Relaxed structures: R-3m RbErS2(10-11) on Fd-3m Si(100)

4 cells of RbErS2(10-11) on 8 of Si(100), with [01-1-1] along [011]; the film is strained by −0.8% and −3.4% in the plane and +0.8% along its normal. The learned potential PET-MAD placed the film on the substrate, for up to three pairs of terminations. DFT then relaxed up to 6 Å on each side of the interface, with the rest of the substrate held and the rest of the film rigid, and the same atoms of each slab alone.

The interface (24 Er, 16 H, 24 Rb, 48 S and 136 Si atoms), relaxed in r2SCAN+rVV10:
248
Lattice="-7.6806 0 0 -3.8403 -15.3612 0 0 0 60.48" pbc="T T F"
H -9.598 -13.702 7.619
H -5.758 -13.702 7.619
H -9.598 -9.861 7.619
H -5.758 -9.861 7.619
H -5.758 -6.021 7.619
H -1.918 -6.021 7.619
H -5.758 -2.181 7.619
H -1.918 -2.181 7.619
H -9.606 -11.671 8.769
H -5.766 -11.671 8.769
H -9.606 -7.83 8.769
H -5.766 -7.83 8.769
H -5.766 -3.99 8.769
H -1.926 -3.99 8.769
H -5.766 -0.15 8.769
H -1.926 -0.15 8.769
Si -9.601 -13.138 8.993
Si -5.761 -13.138 8.993
Si -9.601 -9.298 8.993
Si -5.761 -9.298 8.993
Si -5.761 -5.457 8.993
Si -1.921 -5.457 8.993
Si -5.761 -1.617 8.993
Si -1.921 -1.617 8.993
Si -7.682 -13.466 10.284
Si -3.842 -13.466 10.284
Si -7.682 -9.625 10.284
Si -3.842 -9.625 10.284
Si -7.682 -5.785 10.284
Si -3.842 -5.785 10.284
Si -7.682 -1.945 10.284
Si -3.842 -1.945 10.284
Si -7.68 -11.543 11.64
Si -3.84 -11.543 11.64
Si -7.68 -7.703 11.64
Si -3.84 -7.703 11.64
Si -7.68 -3.863 11.64
Si -3.84 -3.863 11.64
Si -7.68 -0.022 11.64
Si -3.84 -0.022 11.64
Si -9.601 -15.359 12.996
Si -5.761 -15.359 12.996
Si -9.601 -11.519 12.996
Si -5.761 -11.519 12.996
Si -5.761 -7.679 12.996
Si -1.921 -7.679 12.996
Si -5.761 -3.838 12.996
Si -1.921 -3.838 12.996
Si -9.601 -13.441 14.351
Si -5.76 -13.441 14.351
Si -9.601 -9.601 14.351
Si -5.76 -9.601 14.351
Si -5.76 -5.76 14.351
Si -1.92 -5.76 14.351
Si -5.76 -1.92 14.351
Si -1.92 -1.92 14.351
Si -7.681 -13.441 15.709
Si -3.84 -13.441 15.709
Si -7.681 -9.601 15.709
Si -3.84 -9.601 15.709
Si -7.681 -5.76 15.709
Si -3.84 -5.76 15.709
Si -7.681 -1.92 15.709
Si -3.84 -1.92 15.709
Si -7.681 -11.521 17.066
Si -3.84 -11.521 17.066
Si -7.681 -7.681 17.066
Si -3.84 -7.681 17.066
Si -7.681 -3.84 17.066
Si -3.84 -3.84 17.066
Si -3.84 0 17.066
Si 0 0 17.066
Si -9.601 -11.521 18.424
Si -5.76 -11.521 18.424
Si -5.76 -7.681 18.424
Si -1.92 -7.681 18.424
Si -5.76 -3.84 18.424
Si -1.92 -3.84 18.424
Si -5.76 0 18.424
Si -1.92 0 18.424
Si -9.601 -13.441 19.782
Si -5.76 -13.441 19.782
Si -9.601 -9.601 19.782
Si -5.76 -9.601 19.782
Si -5.76 -5.76 19.782
Si -1.92 -5.76 19.782
Si -5.76 -1.92 19.782
Si -1.92 -1.92 19.782
Si -7.681 -13.441 21.14
Si -3.84 -13.441 21.14
Si -7.681 -9.601 21.14
Si -3.84 -9.601 21.14
Si -7.681 -5.76 21.14
Si -3.84 -5.76 21.14
Si -7.681 -1.92 21.14
Si -3.84 -1.92 21.14
Si -7.681 -11.521 22.497
Si -3.84 -11.521 22.497
Si -7.681 -7.681 22.497
Si -3.84 -7.681 22.497
Si -7.681 -3.84 22.497
Si -3.84 -3.84 22.497
Si -3.84 0 22.497
Si 0 0 22.497
Si -9.601 -11.521 23.855
Si -5.76 -11.521 23.855
Si -5.76 -7.681 23.855
Si -1.92 -7.681 23.855
Si -5.76 -3.84 23.855
Si -1.92 -3.84 23.855
Si -5.76 0 23.855
Si -1.92 0 23.855
Si -9.601 -13.441 25.213
Si -5.76 -13.441 25.213
Si -9.601 -9.601 25.213
Si -5.76 -9.601 25.213
Si -5.76 -5.76 25.213
Si -1.92 -5.76 25.213
Si -5.76 -1.92 25.213
Si -1.92 -1.92 25.213
Si -7.679 -13.442 26.519
Si -7.649 -1.895 26.531
Si -3.83 -13.437 26.627
Si -7.682 -9.68 26.577
Si -3.873 -9.551 26.597
Si -3.874 -5.825 26.591
Si -7.659 -5.699 26.554
Si -3.851 -1.938 26.638
Si -7.764 -7.68 27.78
Si -7.525 -15.284 27.921
Si -3.937 -11.455 27.939
Si -7.54 -3.753 27.916
Si -7.677 -11.632 27.975
Si -3.91 -3.944 27.96
Si -7.544 -0.058 27.961
Si -4.02 -7.686 28.075
Si -1.863 -3.795 29.067
Si -9.679 -11.493 29.245
Si -1.936 -7.662 29.213
Si -9.398 -15.304 29.322
Si -5.612 -15.347 29.323
Si -5.786 -11.636 29.416
Si -6.1 -7.701 29.381
Si -5.758 -3.9 29.538
Si -9.035 -5.672 30.343
Si -8.93 -9.575 30.417
Si -2.282 -2.022 30.502
Si -4.632 -1.904 30.494
Si -10.197 -13.36 30.552
Si -6.551 -9.742 30.641
Si -5.115 -13.512 30.823
Si -6.659 -5.802 30.84
Rb -7.327 -0.911 31.798
Rb -4.489 -7.823 32.134
S -2.658 -5.34 32.141
S -8.907 -13.001 32.353
S -9.581 -9.194 32.496
S -4.515 -1.536 32.717
Er -6.895 -14.507 33.324
Er -7.602 -10.666 33.374
Er -8.422 -6.727 33.406
Er -2.235 -2.979 33.445
S -5.843 -12.302 34.379
S -7.792 -4.359 34.386
S -1.174 -0.726 34.381
S -6.633 -8.384 34.46
Rb -10.734 -13.533 34.927
Rb -4.944 -5.689 34.85
Rb -3.917 -9.824 35.042
Rb -6.027 -1.924 35.318
S -2.131 -7.112 35.737
S -8.846 -10.959 35.844
S -7.956 -14.787 35.871
S -3.209 -3.29 35.927
Er -6.909 -12.505 36.852
Er -7.849 -8.665 36.856
Er -8.823 -4.82 36.85
Er -2.142 -0.961 36.887
S -4.872 -14.011 37.79
S -5.832 -10.17 37.79
S -6.792 -6.33 37.79
S -7.752 -2.49 37.79
Rb -9.791 -15.348 38.573
Rb -3.07 -11.508 38.573
Rb -4.03 -7.668 38.573
Rb -4.99 -3.827 38.573
S -7.989 -12.847 39.353
S -8.949 -9.006 39.353
S -2.228 -5.166 39.353
S -3.188 -1.326 39.353
Er -5.946 -14.326 40.297
Er -6.906 -10.486 40.297
Er -7.866 -6.645 40.297
Er -1.146 -2.805 40.297
S -4.866 -11.961 41.242
S -5.826 -8.121 41.242
S -6.786 -4.28 41.242
S -7.746 -0.44 41.242
Rb -9.785 -13.298 42.025
Rb -3.064 -9.458 42.025
Rb -4.024 -5.618 42.025
Rb -4.984 -1.777 42.025
S -7.022 -14.637 42.806
S -7.982 -10.797 42.806
S -8.942 -6.956 42.806
S -2.222 -3.116 42.806
Er -5.94 -12.276 43.75
Er -6.9 -8.436 43.75
Er -7.86 -4.596 43.75
Er -1.139 -0.755 43.75
S -3.899 -13.751 44.695
S -4.859 -9.911 44.695
S -5.819 -6.071 44.695
S -6.78 -2.231 44.695
Rb -8.818 -15.089 45.478
Rb -9.778 -11.248 45.478
Rb -3.058 -7.408 45.478
Rb -4.018 -3.568 45.478
S -7.016 -12.587 46.259
S -7.976 -8.747 46.259
S -1.256 -4.907 46.259
S -2.216 -1.066 46.259
Er -4.984 -14.103 47.234
Er -5.925 -10.263 47.226
Er -6.904 -6.423 47.234
Er -7.845 -2.582 47.226
S -3.817 -11.78 48.103
S -4.773 -7.915 48.092
S -5.737 -4.1 48.103
S -6.693 -0.234 48.092
Rb -9.653 -9.254 49.099
Rb -3.893 -1.573 49.099
Rb -8.728 -13.022 49.16
Rb -2.967 -5.342 49.16
S -6.857 -10.525 49.807
S -1.096 -2.845 49.807
S -5.958 -14.359 49.868
S -7.878 -6.678 49.868
Er -4.678 -11.989 50.608
Er -5.675 -8.181 50.566
Er -6.598 -4.308 50.608
Er -7.595 -0.501 50.566
S -3.865 -9.733 51.711
S -5.785 -2.052 51.711
S -10.652 -13.642 51.779
S -4.891 -5.961 51.779
Rb -7.94 -14.959 52.776
Rb -2.179 -7.278 52.776

The strained slab of R-3m RbErS2(10-11) alone (24 Er, 24 Rb and 48 S atoms), relaxed in r2SCAN+rVV10:
96
Lattice="-7.6806 0 0 -3.8403 -15.3612 0 0 0 34.56" pbc="T T F"
Rb -4.817 -7.809 6.607
Rb -6.736 -0.127 6.604
S -9.772 -9.119 7.62
S -4.014 -1.439 7.621
S -8.871 -13.02 7.676
S -3.111 -5.34 7.676
Er -7.1 -14.585 8.823
Er -8.091 -10.777 8.79
Er -9.02 -6.904 8.823
Er -2.331 -3.096 8.79
S -6.842 -8.412 9.51
S -1.082 -0.731 9.509
S -5.942 -12.248 9.568
S -7.863 -4.567 9.568
Rb -10.814 -13.517 10.246
Rb -4.063 -9.756 10.187
Rb -5.054 -5.835 10.246
Rb -5.984 -2.074 10.188
S -8.001 -14.851 11.249
S -8.958 -10.984 11.241
S -2.241 -7.17 11.249
S -3.198 -3.303 11.241
Er -6.874 -12.509 12.115
Er -7.819 -8.668 12.112
Er -8.794 -4.829 12.115
Er -2.058 -0.987 12.112
S -4.84 -14.026 13.045
S -5.8 -10.186 13.045
S -6.761 -6.345 13.045
S -7.721 -2.505 13.045
Rb -3.039 -11.523 13.828
Rb -3.999 -7.683 13.828
Rb -4.959 -3.842 13.828
Rb -5.919 -0.002 13.828
S -7.957 -12.862 14.609
S -8.917 -9.021 14.609
S -2.197 -5.181 14.609
S -3.157 -1.341 14.609
Er -5.915 -14.341 15.553
Er -6.875 -10.501 15.553
Er -7.835 -6.661 15.553
Er -1.114 -2.82 15.553
S -4.834 -11.976 16.498
S -5.794 -8.136 16.498
S -6.754 -4.295 16.498
S -7.714 -0.455 16.498
Rb -9.753 -13.313 17.28
Rb -3.033 -9.473 17.28
Rb -3.993 -5.633 17.28
Rb -4.953 -1.793 17.28
S -6.991 -14.652 18.061
S -7.951 -10.812 18.061
S -8.911 -6.972 18.061
S -2.191 -3.131 18.061
Er -5.908 -12.291 19.005
Er -6.869 -8.451 19.005
Er -7.829 -4.611 19.005
Er -1.108 -0.77 19.005
S -3.868 -13.767 19.95
S -4.828 -9.926 19.95
S -5.788 -6.086 19.95
S -6.748 -2.246 19.95
Rb -8.787 -15.104 20.733
Rb -9.747 -11.264 20.733
Rb -3.027 -7.423 20.733
Rb -3.987 -3.583 20.733
S -6.985 -12.602 21.514
S -7.945 -8.762 21.514
S -8.905 -4.922 21.514
S -2.184 -1.081 21.514
Er -4.952 -14.118 22.489
Er -5.894 -10.278 22.481
Er -6.872 -6.438 22.489
Er -7.814 -2.598 22.481
S -4.742 -7.93 23.348
S -6.662 -0.25 23.348
S -3.786 -11.796 23.358
S -5.706 -4.115 23.358
Rb -8.696 -13.037 24.415
Rb -9.622 -9.269 24.354
Rb -2.936 -5.357 24.415
Rb -3.861 -1.589 24.354
S -5.926 -14.374 25.123
S -6.825 -10.541 25.062
S -7.847 -6.693 25.123
S -1.065 -2.86 25.062
Er -5.644 -8.196 25.821
Er -7.564 -0.516 25.821
Er -4.647 -12.004 25.863
Er -6.567 -4.323 25.863
S -10.62 -13.657 27.035
S -3.834 -9.748 26.966
S -4.86 -5.977 27.035
S -5.754 -2.067 26.966
Rb -7.908 -14.974 28.031
Rb -2.148 -7.293 28.031
